Relaxed surfaces of La3Cu2In3 (Cmcm)

Miller indices refer to the conventional cell with roughly a = 4.6 Å, b = 11.8 Å, c = 15.5 Å. A slab's termination, or an adsorbate's site, needn't be the most stable one. Unless it was free, the lattice is the bulk crystal's, which may come from another functional.

A (010) slab (8 Cu, 12 In and 12 La atoms), relaxed in r2SCAN:
32
Lattice="4.7378 0 0 0 16.0175 0 0 0 24.546" pbc="T T F"
La 0 1.641 7.881
La 0 6.368 7.881
La 2.369 12.013 8.228
In 2.369 8.642 8.337
In 2.369 15.385 8.337
In 2.369 4.004 8.415
Cu 0 9.681 9.129
Cu 0 14.345 9.129
Cu 2.369 1.66 9.938
Cu 2.369 6.349 9.938
In 0 12.013 10.476
La 0 4.004 10.708
In 0 0.558 10.878
In 0 7.45 10.878
La 2.369 9.855 11.44
La 2.369 14.171 11.44
La 2.369 1.846 13.106
La 2.369 6.163 13.106
In 0 8.567 13.668
In 0 15.459 13.668
La 0 12.013 13.838
In 0 4.004 14.07
Cu 2.369 9.668 14.608
Cu 2.369 14.358 14.608
Cu 0 1.672 15.417
Cu 0 6.337 15.417
In 2.369 12.013 16.131
In 2.369 0.633 16.209
In 2.369 7.376 16.209
La 2.369 4.004 16.318
La 0 9.65 16.665
La 0 14.376 16.665
